Relaxed structures: HfP2O6F2

Sheets with different numbers of (0001) layers were taken from layered HfP2O6F2, stacked as in the bulk. Indices refer to the conventional cell of the ordered crystal (P-3m1). Each sheet stands free in vacuum, and its atoms and in-plane lattice relaxed.

HfP2O6F2 (P-3m1), relaxed in rVV10 (our DFT code):
{"group": "P-3m1", "cell": {"a": 5.489, "c": 5.819}, "sites": [["F", "2d", "1/3", "2/3", 0.5444], ["Hf", "1a", 0, 0, 0], ["O", "6i", 0.1786, 0.3571, 0.2045], ["P", "2d", "1/3", "2/3", 0.2736]]}

HfP2O6F2 (P-3m1), relaxed in r2SCAN+D3(BJ) (our DFT code):
{"group": "P-3m1", "cell": {"a": 5.427, "c": 5.842}, "sites": [["F", "2d", "1/3", "2/3", 0.5349], ["Hf", "1a", 0, 0, 0], ["O", "6i", 0.1788, 0.3576, 0.2013], ["P", "2d", "1/3", "2/3", 0.27]]}

HfP2O6F2 (P-3m1), relaxed in r2SCAN+D3(BJ)-ATM (our DFT code):
{"group": "P-3m1", "cell": {"a": 5.426, "c": 5.889}, "sites": [["F", "2d", "1/3", "2/3", 0.5309], ["Hf", "1a", 0, 0, 0], ["O", "6i", 0.1788, 0.3576, 0.1998], ["P", "2d", "1/3", "2/3", 0.2682]]}

A sheet of HfP2O6F2 (P-3m1), 1 layer, relaxed in HSE06+D3 (VASP):
11
Lattice="5.3869 0 0 -2.6934 4.6652 0 0 0 19.3363" pbc="T T F"
F 2.693 1.555 6.537
P 2.693 1.555 8.074
O 1.443 0.833 8.489
O 3.944 0.833 8.489
O 2.693 2.999 8.489
Hf 0 0 9.668
O 0 1.666 10.847
O -1.25 3.832 10.847
O 1.25 3.832 10.847
P 0 3.11 11.262
F 0 3.11 12.8

A sheet of HfP2O6F2 (P-3m1), 1 layer, relaxed in rVV10 (our DFT code):
11
Lattice="5.4714 0 0 -2.7357 4.7384 0 0 0 19.3363" pbc="T T F"
F 2.736 1.579 6.485
P 2.736 1.579 8.051
O 1.464 0.845 8.468
O 4.008 0.845 8.468
O 2.736 3.048 8.468
Hf 0 0 9.668
O 0 1.69 10.869
O -1.272 3.893 10.869
O 1.272 3.893 10.869
P 0 3.159 11.285
F 0 3.159 12.851

A sheet of HfP2O6F2 (P-3m1), 1 layer, relaxed in r2SCAN+D3(BJ) (our DFT code):
11
Lattice="5.4165 0 0 -2.7083 4.6909 0 0 0 19.3363" pbc="T T F"
F 2.708 1.564 6.532
P 2.708 1.564 8.071
O 1.451 0.838 8.484
O 3.965 0.838 8.484
O 2.708 3.015 8.484
Hf 0 0 9.668
O 0 1.676 10.852
O -1.257 3.853 10.852
O 1.257 3.853 10.852
P 0 3.127 11.265
F 0 3.127 12.805

A sheet of HfP2O6F2 (P-3m1), 1 layer, relaxed in r2SCAN+D3(BJ)-ATM (our DFT code):
11
Lattice="5.4166 0 0 -2.7083 4.6909 0 0 0 19.3363" pbc="T T F"
F 2.708 1.564 6.532
P 2.708 1.564 8.071
O 1.452 0.838 8.485
O 3.965 0.838 8.485
O 2.708 3.015 8.485
Hf 0 0 9.668
O 0 1.676 10.851
O -1.257 3.853 10.851
O 1.257 3.853 10.851
P 0 3.127 11.265
F 0 3.127 12.804

A sheet of HfP2O6F2 (P-3m1), 2 layers, relaxed in HSE06+D3 (VASP):
22
Lattice="5.392 0 0 -2.696 4.6696 0 0 0 25.1553" pbc="T T F"
F 2.696 1.557 6.371
P 2.696 1.557 7.909
O 1.445 0.834 8.323
O 3.947 0.834 8.323
O 2.696 3.001 8.323
Hf 0 0 9.498
O 0 1.669 10.673
O -1.251 3.835 10.673
O 1.251 3.835 10.673
P 0 3.113 11.079
F 2.696 1.557 12.533
F 0 3.113 12.623
P 2.696 1.557 14.076
O 1.445 0.834 14.482
O 3.947 0.834 14.482
O 2.696 3.001 14.482
Hf 0 0 15.657
O 0 1.669 16.832
O -1.251 3.835 16.832
O 1.251 3.835 16.832
P 0 3.113 17.247
F 0 3.113 18.784

A sheet of HfP2O6F2 (P-3m1), 2 layers, relaxed in rVV10 (our DFT code):
22
Lattice="5.477 0 0 -2.7385 4.7432 0 0 0 25.1553" pbc="T T F"
F 2.738 1.581 6.436
P 2.738 1.581 8.003
O 1.466 0.846 8.418
O 4.011 0.846 8.418
O 2.738 3.051 8.418
Hf 0 0 9.615
O 0 1.692 10.813
O -1.273 3.897 10.813
O 1.273 3.897 10.813
P 0 3.162 11.218
F 2.738 1.581 12.362
F 0 3.162 12.794
P 2.738 1.581 13.938
O 1.465 0.846 14.343
O 4.012 0.846 14.343
O 2.738 3.051 14.343
Hf 0 0 15.54
O 0 1.693 16.737
O -1.273 3.897 16.737
O 1.273 3.897 16.737
P 0 3.162 17.153
F 0 3.162 18.719

A sheet of HfP2O6F2 (P-3m1), 2 layers, relaxed in r2SCAN+D3(BJ) (our DFT code):
22
Lattice="5.4201 0 0 -2.71 4.6939 0 0 0 25.1553" pbc="T T F"
F 2.71 1.565 6.488
P 2.71 1.565 8.027
O 1.453 0.839 8.44
O 3.967 0.839 8.44
O 2.71 3.016 8.44
Hf 0 0 9.621
O 0 1.677 10.802
O -1.257 3.855 10.802
O 1.257 3.855 10.802
P 0 3.129 11.206
F 2.71 1.565 12.402
F 0 3.129 12.753
P 2.71 1.565 13.949
O 1.453 0.839 14.353
O 3.968 0.839 14.353
O 2.71 3.017 14.353
Hf 0 0 15.534
O 0 1.678 16.716
O -1.257 3.855 16.716
O 1.257 3.855 16.716
P 0 3.129 17.128
F 0 3.129 18.668

A sheet of HfP2O6F2 (P-3m1), 2 layers, relaxed in r2SCAN+D3(BJ)-ATM (our DFT code):
22
Lattice="5.4213 0 0 -2.7106 4.695 0 0 0 25.1553" pbc="T T F"
F 2.711 1.565 6.488
P 2.711 1.565 8.027
O 1.454 0.839 8.439
O 3.968 0.839 8.439
O 2.711 3.017 8.439
Hf 0 0 9.62
O 0 1.678 10.8
O -1.257 3.856 10.8
O 1.257 3.856 10.8
P 0 3.13 11.204
F 2.711 1.565 12.405
F 0 3.13 12.751
P 2.711 1.565 13.951
O 1.453 0.839 14.355
O 3.968 0.839 14.355
O 2.711 3.017 14.355
Hf 0 0 15.535
O 0 1.678 16.716
O -1.257 3.856 16.716
O 1.257 3.856 16.716
P 0 3.13 17.129
F 0 3.13 18.668

A sheet of HfP2O6F2 (P-3m1), 3 layers, relaxed in HSE06+D3 (VASP):
33
Lattice="5.3936 0 0 -2.6968 4.671 0 0 0 30.9743" pbc="T T F"
F 2.697 1.557 6.208
P 2.697 1.557 7.746
O 1.446 0.835 8.16
O 3.948 0.835 8.16
O 2.697 3.001 8.16
Hf 0 0 9.335
O 0 1.669 10.509
O -1.251 3.836 10.509
O 1.251 3.836 10.509
P 0 3.114 10.916
F 2.697 1.557 12.365
F 0 3.114 12.459
P 2.697 1.557 13.908
O 1.446 0.835 14.314
O 3.948 0.835 14.314
O 2.697 3.002 14.314
Hf 0 0 15.487
O 0 1.669 16.66
O -1.251 3.836 16.66
O 1.251 3.836 16.66
P 0 3.114 17.066
F 2.697 1.557 18.515
F 0 3.114 18.61
P 2.697 1.557 20.058
O 1.446 0.835 20.465
O 3.948 0.835 20.465
O 2.697 3.002 20.465
Hf 0 0 21.639
O 0 1.67 22.815
O -1.251 3.836 22.815
O 1.251 3.836 22.815
P 0 3.114 23.229
F 0 3.114 24.767

A sheet of HfP2O6F2 (P-3m1), 3 layers, relaxed in rVV10 (our DFT code):
33
Lattice="5.4803 0 0 -2.7402 4.7461 0 0 0 30.9743" pbc="T T F"
F 2.74 1.582 6.422
P 2.74 1.582 7.989
O 1.467 0.847 8.404
O 4.013 0.847 8.404
O 2.74 3.052 8.404
Hf 0 0 9.599
O 0 1.694 10.795
O -1.273 3.899 10.795
O 1.273 3.899 10.795
P 0 3.164 11.199
F 2.74 1.582 12.313
F 0 3.164 12.775
P 2.74 1.582 13.889
O 1.467 0.847 14.293
O 4.014 0.847 14.293
O 2.74 3.053 14.293
Hf 0 0 15.487
O 0 1.694 16.682
O -1.274 3.899 16.682
O 1.274 3.899 16.682
P 0 3.164 17.085
F 2.74 1.582 18.199
F 0 3.164 18.661
P 2.74 1.582 19.775
O 1.467 0.847 20.179
O 4.014 0.847 20.179
O 2.74 3.053 20.179
Hf 0 0 21.375
O 0 1.694 22.571
O -1.273 3.899 22.571
O 1.273 3.899 22.571
P 0 3.164 22.986
F 0 3.164 24.552

A sheet of HfP2O6F2 (P-3m1), 3 layers, relaxed in r2SCAN+D3(BJ) (our DFT code):
33
Lattice="5.4222 0 0 -2.7111 4.6957 0 0 0 30.9743" pbc="T T F"
F 2.711 1.565 6.47
P 2.711 1.565 8.009
O 1.454 0.839 8.421
O 3.968 0.839 8.421
O 2.711 3.017 8.421
Hf 0 0 9.602
O 0 1.678 10.781
O -1.258 3.857 10.781
O 1.258 3.857 10.781
P 0 3.13 11.185
F 2.711 1.565 12.359
F 0 3.13 12.732
P 2.711 1.565 13.906
O 1.453 0.839 14.309
O 3.969 0.839 14.309
O 2.711 3.017 14.309
Hf 0 0 15.487
O 0 1.678 16.666
O -1.258 3.857 16.666
O 1.258 3.857 16.666
P 0 3.13 17.068
F 2.711 1.565 18.242
F 0 3.13 18.616
P 2.711 1.565 19.79
O 1.453 0.839 20.193
O 3.969 0.839 20.193
O 2.711 3.017 20.193
Hf 0 0 21.373
O 0 1.679 22.553
O -1.257 3.856 22.553
O 1.257 3.856 22.553
P 0 3.13 22.965
F 0 3.13 24.505

A sheet of HfP2O6F2 (P-3m1), 3 layers, relaxed in r2SCAN+D3(BJ)-ATM (our DFT code):
33
Lattice="5.4227 0 0 -2.7114 4.6962 0 0 0 30.9743" pbc="T T F"
F 2.711 1.565 6.45
P 2.711 1.565 7.989
O 1.454 0.84 8.401
O 3.969 0.84 8.401
O 2.711 3.017 8.401
Hf 0 0 9.581
O 0 1.679 10.76
O -1.258 3.857 10.76
O 1.258 3.857 10.76
P 0 3.131 11.164
F 2.711 1.565 12.359
F 0 3.131 12.711
P 2.711 1.565 13.905
O 1.454 0.839 14.309
O 3.969 0.839 14.309
O 2.711 3.018 14.309
Hf 0 0 15.487
O 0 1.679 16.666
O -1.258 3.857 16.666
O 1.258 3.857 16.666
P 0 3.131 17.069
F 2.711 1.565 18.264
F 0 3.131 18.616
P 2.711 1.565 19.81
O 1.454 0.839 20.214
O 3.969 0.839 20.214
O 2.711 3.017 20.214
Hf 0 0 21.393
O 0 1.679 22.573
O -1.257 3.857 22.573
O 1.257 3.857 22.573
P 0 3.131 22.986
F 0 3.131 24.525
